Relaxed crystal structures

In4Se3S2 (C2/m), relaxed in r2SCAN+rVV10:
{"group": "C2/m", "cell": {"a": 28.945, "b": 4.018, "c": 7.984, "beta": 95.85}, "sites": [["In", "4i", 0.299, 0, 0.9163], ["In", "4i", 0.9062, 0, 0.7184], ["In", "4i", 0.5456, 0, 0.764], ["In", "4i", 0.2997, 0, 0.3934], ["S", "4i", 0.9965, 0, 0.7549], ["Se", "4i", 0.3989, 0, 0.9547], ["S", "4i", 0.7944, 0, 0.1325], ["Se", "4i", 0.1907, 0, 0.3193], ["Se", "4i", 0.5993, 0, 0.5232]]}

In2GeSe (I-42d), relaxed in PBEsol:
{"group": "I-42d", "cell": {"a": 6.133, "c": 12.463}, "sites": [["In", "8d", 0.2298, 0.25, 0.125], ["Ge", "4a", 0, 0, 0], ["Se", "4b", 0, 0, 0.5]]}

In4Se3S2 (P3m1), relaxed in r2SCAN+rVV10:
{"group": "P3m1", "cell": {"a": 3.974, "c": 17.79}, "sites": [["Se", "1a", 0, 0, 0], ["In", "1b", "1/3", "2/3", 0.0756], ["S", "1c", "2/3", "1/3", 0.1635], ["In", "1c", "2/3", "1/3", 0.2986], ["S", "1a", 0, 0, 0.358], ["Se", "1b", "1/3", "2/3", 0.5255], ["In", "1c", "2/3", "1/3", 0.5989], ["In", "1c", "2/3", "1/3", 0.7553], ["Se", "1b", "1/3", "2/3", 0.8271]]}
